Relaxed structures: Fm-3m TaC(100) on Pm-3m ZrRu(100)

5 cells of TaC(100) on 5 of ZrRu(100), with [03-1] along [012]; the film is strained by +3.3% and +3.3% in the plane and −0.8% along its normal. The learned potential PET-MAD placed the film on the substrate, for up to three pairs of terminations. DFT then relaxed up to 6 Å on each side of the interface, with the rest of the substrate held and the rest of the film rigid, and the same atoms of each slab alone.

The interface (30 C, 20 Ru, 30 Ta and 20 Zr atoms), relaxed in r2SCAN+rVV10:
100
Lattice="3.2541 6.5082 0 -6.5082 3.2541 0 0 0 38.4" pbc="T T F"
Zr 0 0.003 7.039
Zr -3.254 3.257 7.039
Zr 0 3.257 7.039
Zr -3.254 6.511 7.039
Zr 0 6.511 7.039
Ru -1.628 1.625 8.592
Ru -4.882 4.879 8.592
Ru -1.628 4.879 8.592
Ru 1.626 4.879 8.592
Ru -1.628 8.133 8.592
Zr -6.504 3.257 10.284
Zr -3.249 3.257 10.284
Zr 0.005 3.257 10.284
Zr -3.249 6.511 10.284
Zr 0.005 6.511 10.284
Ru -1.627 1.627 11.906
Ru -4.881 4.881 11.906
Ru -1.627 4.881 11.906
Ru 1.627 4.881 11.906
Ru -1.627 8.135 11.906
Zr -3.254 6.508 13.499
Zr -0.002 0.004 13.553
Zr -3.253 3.251 13.555
Zr -0.004 3.253 13.554
Zr 0.003 6.51 13.554
Ru -1.628 1.627 15.129
Ru -4.884 4.87 15.133
Ru -1.616 4.88 15.133
Ru 1.614 4.883 15.132
Ru -1.627 8.147 15.132
Zr -3.256 6.508 16.67
Zr -0.048 0.03 16.842
Zr -3.208 3.224 16.846
Zr -0.032 3.207 16.845
Zr 0.028 6.556 16.843
Ru -1.629 1.624 18.236
Ru 1.539 4.485 18.312
Ru -4.487 4.796 18.312
Ru -1.543 5.279 18.313
Ru -2.027 8.222 18.312
C 0.977 3.624 20.237
C -3.629 4.235 20.238
C -0.987 6.137 20.239
C -2.888 8.779 20.237
C -1.632 1.626 20.329
Ta -3.258 6.507 20.289
Ta 0.556 1.212 20.396
Ta -3.818 2.04 20.397
Ta -1.219 3.813 20.396
Ta 1.208 5.947 20.396
Ta -1.631 1.627 22.549
C -3.913 1.968 22.505
Ta 0.997 3.58 22.483
C -1.29 3.908 22.505
Ta -3.586 4.255 22.484
C -5.858 4.539 22.505
C 1.281 5.853 22.505
Ta -1.007 6.18 22.484
C -3.259 6.507 22.459
Ta -2.932 8.759 22.482
Ta 0.634 1.284 24.694
C -1.631 1.626 24.717
Ta -3.899 1.963 24.694
C 0.976 3.58 24.695
Ta -1.29 3.891 24.695
C -3.586 4.234 24.695
Ta 1.287 5.869 24.694
C -0.987 6.181 24.695
Ta -3.263 6.511 24.7
C -2.932 8.78 24.695
C 0.646 1.301 26.901
Ta -1.632 1.626 26.901
Ta 0.971 3.579 26.901
C -1.307 3.904 26.901
Ta -3.584 4.229 26.901
C 1.297 5.856 26.901
Ta -0.981 6.182 26.901
C -3.259 6.507 26.901
C -0.656 8.46 26.901
Ta -2.934 8.785 26.901
Ta 0.646 1.299 29.06
C -1.633 1.625 29.127
C 0.971 3.578 29.127
Ta -1.306 3.903 29.06
C -3.585 4.229 29.127
Ta 1.297 5.855 29.06
C -0.982 6.181 29.127
Ta -3.258 6.506 29.06
Ta -0.655 8.458 29.06
C -2.934 8.784 29.127
Ta -1.629 1.628 31.167
Ta 0.974 3.581 31.167
Ta -3.582 4.231 31.167
Ta -0.978 6.184 31.167
Ta -2.931 8.787 31.167
C 0.648 1.3 31.372
C -1.304 3.903 31.372
C 1.299 5.856 31.372
C -3.256 6.506 31.372
C -0.653 8.459 31.372

The strained slab of Fm-3m TaC(100) alone (30 C and 30 Ta atoms), relaxed in r2SCAN+rVV10:
60
Lattice="3.2541 6.5082 0 -6.5082 3.2541 0 0 0 25.6" pbc="T T F"
C -1.636 1.627 7.253
C 0.967 3.58 7.253
C -3.589 4.231 7.253
C -0.985 6.183 7.253
C -2.938 8.786 7.253
Ta 0.642 1.302 7.421
Ta -1.311 3.905 7.421
Ta 1.293 5.858 7.421
Ta -3.263 6.508 7.421
Ta -0.66 8.461 7.421
C 0.642 1.302 9.467
Ta -1.636 1.627 9.525
Ta 0.967 3.58 9.525
C -1.311 3.905 9.467
Ta -3.589 4.231 9.525
C 1.292 5.857 9.467
Ta -0.985 6.183 9.525
C -3.263 6.508 9.467
C -0.66 8.461 9.467
Ta -2.938 8.786 9.525
Ta 0.642 1.302 11.675
C -1.636 1.628 11.714
C 0.967 3.581 11.714
Ta -1.311 3.906 11.675
C -3.589 4.231 11.714
Ta 1.293 5.858 11.675
C -0.985 6.184 11.714
Ta -3.263 6.509 11.675
Ta -0.66 8.461 11.675
C -2.938 8.787 11.714
C 0.642 1.302 13.9
Ta -1.636 1.627 13.9
Ta 0.967 3.58 13.9
C -1.311 3.905 13.9
Ta -3.589 4.231 13.9
C 1.293 5.858 13.9
Ta -0.985 6.183 13.9
C -3.263 6.509 13.9
C -0.66 8.461 13.9
Ta -2.938 8.786 13.9
Ta 0.642 1.301 16.059
C -1.637 1.627 16.126
C 0.966 3.579 16.126
Ta -1.31 3.904 16.059
C -3.589 4.23 16.126
Ta 1.293 5.856 16.059
C -0.986 6.183 16.126
Ta -3.263 6.507 16.059
Ta -0.659 8.46 16.059
C -2.938 8.786 16.126
Ta -1.633 1.629 18.166
Ta 0.97 3.582 18.166
Ta -3.586 4.233 18.166
Ta -0.982 6.185 18.166
Ta -2.935 8.789 18.166
C 0.644 1.301 18.37
C -1.308 3.905 18.37
C 1.295 5.857 18.37
C -3.261 6.508 18.37
C -0.657 8.46 18.37

The interface (30 C, 20 Ru, 30 Ta and 20 Zr atoms), relaxed in r2SCAN+rVV10:
100
Lattice="3.2541 6.5082 0 -6.5082 3.2541 0 0 0 38.4" pbc="T T F"
Ru -1.629 1.621 6.904
Ru -4.883 4.875 6.904
Ru -1.629 4.875 6.904
Ru 1.625 4.875 6.904
Ru -1.629 8.129 6.904
Zr -3.255 3.247 8.156
Zr -0.001 3.247 8.156
Zr -3.255 6.502 8.156
Zr -0.001 6.502 8.156
Zr -3.255 9.756 8.156
Ru -1.628 1.624 9.89
Ru -4.882 4.878 9.89
Ru -1.628 4.878 9.89
Ru 1.626 4.878 9.89
Ru -1.628 8.133 9.89
Zr 0 0 11.448
Zr -3.254 3.254 11.448
Zr 0 3.254 11.448
Zr -3.254 6.508 11.448
Zr 0 6.508 11.448
Ru -1.635 1.635 13.112
Ru -4.871 4.89 13.111
Ru -1.625 4.88 13.124
Ru 1.623 4.871 13.112
Ru -1.616 8.128 13.111
Zr -6.503 3.254 14.632
Zr 0 3.25 14.724
Zr -3.254 3.262 14.729
Zr -3.242 6.513 14.729
Zr 0.009 6.504 14.724
Ru -1.643 1.639 16.326
Ru -4.864 4.903 16.328
Ru 1.625 4.854 16.33
Ru -1.594 8.127 16.331
Ru -1.616 4.881 16.381
Zr -0.012 0.014 17.676
Zr -0.095 3.18 18.069
Zr -3.317 3.37 18.076
Zr 0.095 6.365 18.068
Zr -3.09 6.592 18.076
C -1.551 4.87 20.01
C 0.36 2.281 20.309
C -4.145 2.946 20.321
C 1.028 6.788 20.302
C -3.482 7.453 20.316
Ta -1.857 2.466 20.511
Ta 0.834 4.578 20.512
Ta -3.961 5.168 20.52
Ta -1.267 7.26 20.521
Ta -6.428 3.238 20.596
Ta 0.362 2.319 22.619
C -1.873 2.583 22.615
Ta -4.102 2.946 22.623
C -6.438 3.239 22.64
C 0.726 4.553 22.615
Ta -1.556 4.864 22.56
C -3.841 5.184 22.619
Ta 0.995 6.792 22.616
C -1.242 7.15 22.62
Ta -3.484 7.417 22.62
C 0.393 2.267 24.817
Ta -1.88 2.592 24.802
C -4.156 2.916 24.819
Ta -6.437 3.236 24.814
Ta 0.716 4.546 24.801
C -1.556 4.869 24.783
Ta -3.833 5.196 24.802
C 1.045 6.817 24.816
Ta -1.23 7.141 24.801
C -3.508 7.468 24.818
Ta 0.396 2.264 27.013
C -1.882 2.589 27.013
Ta -4.16 2.915 27.013
C -6.438 3.24 27.013
C 0.721 4.542 27.013
Ta -1.557 4.867 27.013
C -3.835 5.193 27.013
Ta 1.046 6.82 27.013
C -1.231 7.145 27.013
Ta -3.509 7.471 27.013
C 0.395 2.263 29.239
Ta -1.882 2.588 29.172
C -4.161 2.914 29.239
Ta -6.437 3.239 29.172
Ta 0.722 4.54 29.172
C -1.558 4.867 29.239
Ta -3.834 5.191 29.172
C 1.046 6.819 29.239
Ta -1.231 7.144 29.172
C -3.51 7.47 29.239
Ta 0.399 2.266 31.279
Ta -4.157 2.917 31.279
Ta -1.554 4.869 31.279
Ta 1.049 6.822 31.279
Ta -3.506 7.473 31.279
C -1.88 2.589 31.483
C -6.435 3.24 31.483
C 0.724 4.541 31.483
C -3.832 5.192 31.483
C -1.229 7.144 31.483
